Relaxed structures from a DFT study of gaseous IrO(OH); name: hydroxooxoiridium

They can include metastable forms and fragments. An ion may have rearranged or come apart. Learned potentials proposed many of the starting structures.

The neutral form of IrO(OH) (1 H, 1 Ir and 2 O atoms, singlet), relaxed in ωB97X-D3(BJ):
4
pbc="F F F"
Ir -0.068 -0.358 -0.623
O -0.469 -0.891 -2.13
O 0.253 0.358 0.979
H 0.285 0.891 1.773

The cation of IrO(OH) (1 H, 1 Ir and 2 O atoms, charge +1, doublet), relaxed in ωB97X-D3(BJ):
4
pbc="F F F"
Ir -0.141 -0.279 -0.646
O -0.441 -0.942 -2.095
O 0.194 0.424 0.933
H 0.388 0.798 1.808

The anion of IrO(OH) (1 H, 1 Ir and 2 O atoms, charge -1, doublet), relaxed in ωB97X-D3(BJ):
4
pbc="F F F"
Ir 0.052 -0.112 -0.65
O -0.308 -0.891 -2.134
O 0.519 0.498 1.11
H -0.263 0.506 1.674
